Relaxed structures from a DFT study of interstitial Ta in GaAl7N8 (Cm)

They can include metastable forms and reference structures, such as a clean host or a free molecule. Learned potentials proposed many of the starting structures, and made any amorphous part.

A periodic cell (Al28Ga4N32Ta, charge +2, net moment 1 μB), relaxed in DD-RSH-CAM:
65
Lattice="-5.0094 -6.2314 -5.3961 5.0094 -6.2314 5.3961 -5.0098 -6.2314 5.3975" pbc="T T T"
Al -4.986 -7.773 -2.709
Al -2.437 -9.297 -1.769
N -4.482 -6.232 -1.788
Al -2.554 -6.232 -1.775
Al -2.437 -3.167 -1.769
N -4.32 -9.209 -1.727
N -6.912 -12.464 0.005
Ga -0.022 -12.464 0.019
N -6.992 -9.381 -0.015
Ga -5.071 -9.351 0.029
Al 0.002 -9.364 0.031
N -1.902 -9.348 0.014
N -1.902 -3.116 0.014
Al 0.002 -3.101 0.032
N -2.279 -6.232 0.085
Al -7.52 -10.931 0.917
N -4.401 -10.925 0.867
Al -2.508 -10.903 0.883
N 0.619 -10.894 0.922
Al -2.701 -7.909 0.869
Al -2.701 -4.556 0.868
N 0.619 -1.571 0.921
N 0.664 -7.941 1.043
N -4.546 -7.774 0.972
N 0.664 -4.525 1.044
Ta -0.782 -6.235 1.468
Al -4.997 -14.028 2.643
Al -4.997 -10.9 2.643
N -1.854 -14.076 2.659
N -6.891 -13.985 2.714
N -6.891 -10.942 2.715
N -1.854 -10.852 2.659
Al 0.023 -10.923 2.687
N -1.867 -7.787 2.658
N -1.867 -4.678 2.657
Al 0.143 -8.014 2.84
Al -5.046 -7.793 2.763
Al 0.143 -4.45 2.841
N -4.204 -12.464 3.272
Al -2.326 -12.464 3.425
N 0.541 -6.232 3.522
N -4.421 -15.56 3.609
Al -2.521 -15.574 3.582
N -4.421 -9.367 3.609
Al -2.522 -9.354 3.583
N -4.401 -6.232 3.579
Al 2.487 -6.232 3.6
N 0.689 -9.486 3.668
Al -2.532 -6.232 3.652
Ga -4.265 -12.464 5.089
N -2.078 -12.464 5.374
Al -0.019 -12.464 5.413
N -1.982 -9.316 5.381
Ga -0.061 -9.345 5.424
Al -0.011 -6.232 5.387
N 3.032 -6.232 5.391
Al -2.511 -7.766 6.313
N 0.608 -7.77 6.263
Al 2.501 -7.793 6.279
Al -2.46 -14.098 6.36
N 0.463 -10.922 6.368
Al -2.461 -10.83 6.36
N -1.925 -14.034 8.149
N -1.924 -10.893 8.149
Al -0.036 -10.903 8.16

A periodic cell (Al28Ga4N32Ta, charge +4, atomic moments summing to 0.7 μB), relaxed in r2SCAN:
65
Lattice="-5.0094 -6.2314 -5.3961 5.0094 -6.2314 5.3961 -5.0098 -6.2314 5.3975" pbc="T T T"
Al -5.064 -7.767 -2.617
N -4.37 -9.312 -1.836
Al -2.479 -9.338 -1.754
Al -2.645 -6.349 -1.835
N -4.465 -6.205 -1.757
Al -1.208 -4.66 -0.841
Al -4.968 -12.456 0.01
N -1.933 -12.473 0.032
Ga -0.005 -12.384 0.026
Al 0.026 -9.36 0.047
Ga -4.973 -9.298 -0.001
N -1.871 -9.298 0.035
N -1.922 -6.113 0.003
N -1.907 -3.163 0.007
N -6.863 -12.417 0.06
N -6.91 -9.337 0.059
N -4.329 -10.916 0.836
Al -7.478 -10.874 0.936
Al -2.449 -10.883 0.882
Al -2.479 -7.757 0.923
N -4.356 -7.701 0.915
N 0.662 -10.852 0.981
N 0.687 -7.904 1.013
N 0.66 -1.433 1.044
N 0.696 -4.763 1.053
Al -2.656 -4.635 1.127
Al -4.831 -10.88 2.549
N -1.928 -14.013 2.735
N -1.897 -10.896 2.694
Al -0.012 -10.897 2.717
Al -4.989 -7.69 2.671
N -1.869 -7.709 2.699
Al -0.002 -7.739 2.742
N -6.873 -14.018 2.751
Al -4.981 -14.007 2.76
N -6.867 -10.869 2.834
Al -0.003 -4.669 2.82
N -1.894 -4.639 2.788
N -4.317 -9.29 3.442
Al -2.378 -9.301 3.484
N -4.407 -12.382 3.616
Al -2.466 -12.435 3.615
N 0.529 -9.321 3.61
Al 2.376 -9.172 3.562
N -4.359 -6.206 3.611
N 0.618 -6.229 3.633
Al 2.51 -6.201 3.642
N -4.395 -15.543 3.661
Al -2.505 -15.547 3.675
Al -2.475 -6.202 3.667
N -1.907 -12.466 5.418
Al -0.016 -12.441 5.426
Ta -4.434 -9.338 5.412
N -2.194 -9.325 5.418
Ga -4.804 -12.627 5.503
Ga -0.021 -9.31 5.453
Al -2.435 -14.028 6.337
Al 2.519 -7.774 6.343
Al -2.37 -10.981 6.415
N 0.51 -10.904 6.385
Al -2.414 -7.669 6.389
N 0.605 -7.747 6.362
N -1.87 -13.964 8.124
N -1.873 -10.888 8.183
Al -0.002 -10.868 8.206
